Relaxed structures: Fd-3m C(110) on P-6m2 InSe(0001)

8 cells of C(110) on 5 of InSe(0001), with [001] along [1-100]; the film is strained by +0.0% and −2.0% in the plane and +0.4% along its normal. The learned potential PET-MAD placed the film on the substrate, for up to three pairs of terminations. DFT then relaxed up to 6 Å on each side of the interface, with the rest of the substrate held and the rest of the film rigid, and the same atoms of each slab alone.

The strained slab of Fd-3m C(110) alone (C176H16), relaxed in r2SCAN+rVV10:
192
Lattice="0 6.9732 0 -10.0649 -3.4866 0 0 0 26.88" pbc="T T F"
C -9.087 -0.881 6.781
C -6.57 -0.874 6.778
C -4.053 -0.88 6.779
C -7.83 -0.2 6.778
C -5.31 -0.2 6.78
C -2.795 -0.201 6.779
C -9.089 2.612 6.777
C -6.571 2.608 6.782
C -4.051 2.608 6.779
C -1.537 2.609 6.779
C -7.828 3.285 6.777
C -5.311 3.282 6.782
C -2.794 3.289 6.78
C -0.278 3.285 6.778
C -1.538 6.093 6.779
C -0.282 6.776 6.778
C -7.829 -2.687 7.853
C -9.087 -1.879 7.861
C -6.571 -1.877 7.854
C -7.831 0.8 7.855
C -5.313 0.803 7.856
C -2.795 0.801 7.854
C -0.28 0.801 7.856
C -9.088 1.61 7.853
C -6.572 1.608 7.86
C -4.053 1.608 7.856
C -1.538 1.607 7.854
C -5.315 4.286 7.857
C -2.795 4.289 7.857
C -0.278 4.286 7.854
C -4.056 5.092 7.855
C -1.536 5.094 7.857
C -9.09 -0.967 9.15
C -6.572 -0.974 9.148
C -4.055 -0.974 9.148
C -7.828 -0.105 9.15
C -5.314 -0.108 9.147
C -2.798 -0.105 9.148
C -9.088 2.513 9.148
C -4.053 2.512 9.149
C -1.538 2.512 9.146
C -7.833 3.384 9.149
C -5.311 3.378 9.15
C -2.796 3.38 9.148
C -0.285 3.384 9.149
C -1.539 6.003 9.147
C -0.279 6.868 9.149
C -6.575 2.518 9.15
C -9.089 -1.845 10.406
C -6.573 -1.845 10.406
C -7.831 0.77 10.406
C -5.315 0.77 10.406
C -2.799 0.77 10.406
C -0.282 0.77 10.406
C -9.089 1.642 10.406
C -6.573 1.642 10.406
C -4.057 1.642 10.406
C -1.54 1.642 10.406
C -7.831 4.257 10.406
C -5.315 4.257 10.406
C -2.799 4.257 10.406
C -0.282 4.257 10.406
C -4.057 5.129 10.406
C -1.54 5.129 10.406
C -9.089 -0.973 11.668
C -6.573 -0.973 11.668
C -4.057 -0.973 11.668
C -7.831 -0.101 11.668
C -5.315 -0.101 11.668
C -2.799 -0.101 11.668
C -9.089 2.514 11.668
C -6.573 2.514 11.668
C -4.057 2.514 11.668
C -1.54 2.514 11.668
C -7.831 3.385 11.668
C -5.315 3.385 11.668
C -2.799 3.385 11.668
C -0.282 3.385 11.668
C -1.54 6 11.668
C -0.282 6.872 11.668
C -9.089 -1.845 12.931
C -6.573 -1.845 12.931
C -7.831 0.77 12.931
C -5.315 0.77 12.931
C -2.799 0.77 12.931
C -0.282 0.77 12.931
C -9.089 1.642 12.931
C -6.573 1.642 12.931
C -4.057 1.642 12.931
C -1.54 1.642 12.931
C -7.831 4.257 12.931
C -5.315 4.257 12.931
C -2.799 4.257 12.931
C -0.282 4.257 12.931
C -4.057 5.129 12.931
C -1.54 5.129 12.931
C -9.089 -0.973 14.194
C -6.573 -0.973 14.194
C -4.057 -0.973 14.194
C -7.831 -0.101 14.194
C -5.315 -0.101 14.194
C -2.799 -0.101 14.194
C -9.089 2.514 14.194
C -6.573 2.514 14.194
C -4.057 2.514 14.194
C -1.54 2.514 14.194
C -7.831 3.385 14.194
C -5.315 3.385 14.194
C -2.799 3.385 14.194
C -0.282 3.385 14.194
C -1.54 6 14.194
C -0.282 6.872 14.194
C -9.089 -1.845 15.457
C -6.573 -1.845 15.457
C -7.831 0.77 15.457
C -5.315 0.77 15.457
C -2.799 0.77 15.457
C -0.282 0.77 15.457
C -9.089 1.642 15.457
C -6.573 1.642 15.457
C -4.057 1.642 15.457
C -1.54 1.642 15.457
C -7.831 4.257 15.457
C -5.315 4.257 15.457
C -2.799 4.257 15.457
C -0.282 4.257 15.457
C -4.057 5.129 15.457
C -1.54 5.129 15.457
C -9.089 -0.973 16.714
C -6.573 -0.973 16.714
C -4.057 -0.973 16.714
C -7.831 -0.1 16.714
C -5.314 -0.1 16.714
C -2.798 -0.1 16.714
C -9.089 2.514 16.714
C -6.573 2.514 16.714
C -4.057 2.514 16.714
C -1.54 2.514 16.714
C -7.831 3.386 16.714
C -5.314 3.386 16.714
C -2.798 3.386 16.714
C -0.282 3.386 16.714
C -1.54 6 16.714
C -0.282 6.873 16.714
C -9.089 -1.846 17.973
C -6.573 -1.846 17.973
C -7.831 0.773 17.973
C -5.314 0.773 17.973
C -2.798 0.773 17.973
C -0.282 0.773 17.973
C -9.089 1.641 17.973
C -6.573 1.641 17.973
C -4.056 1.641 17.973
C -1.54 1.641 17.973
C -7.831 4.26 17.973
C -5.314 4.26 17.973
C -2.798 4.26 17.973
C -0.282 4.26 17.973
C -4.056 5.127 17.973
C -1.54 5.127 17.973
C -9.089 -0.957 19.21
C -6.572 -0.957 19.21
C -4.056 -0.957 19.21
C -7.831 -0.115 19.209
C -5.315 -0.115 19.209
C -2.798 -0.115 19.209
C -9.089 2.529 19.21
C -6.572 2.529 19.21
C -4.056 2.529 19.21
C -1.54 2.529 19.21
C -7.831 3.372 19.209
C -5.315 3.372 19.209
C -2.798 3.372 19.209
C -0.282 3.372 19.209
C -1.54 6.016 19.21
C -0.282 6.858 19.209
H -9.089 -1.563 20.115
H -6.573 -1.563 20.115
H -7.83 0.494 20.114
H -5.314 0.494 20.114
H -2.798 0.494 20.114
H -0.282 0.494 20.114
H -9.089 1.924 20.115
H -6.573 1.924 20.115
H -4.057 1.924 20.115
H -1.541 1.924 20.115
H -7.83 3.981 20.114
H -5.314 3.981 20.114
H -2.798 3.981 20.114
H -0.282 3.981 20.114
H -4.057 5.41 20.115
H -1.541 5.41 20.115
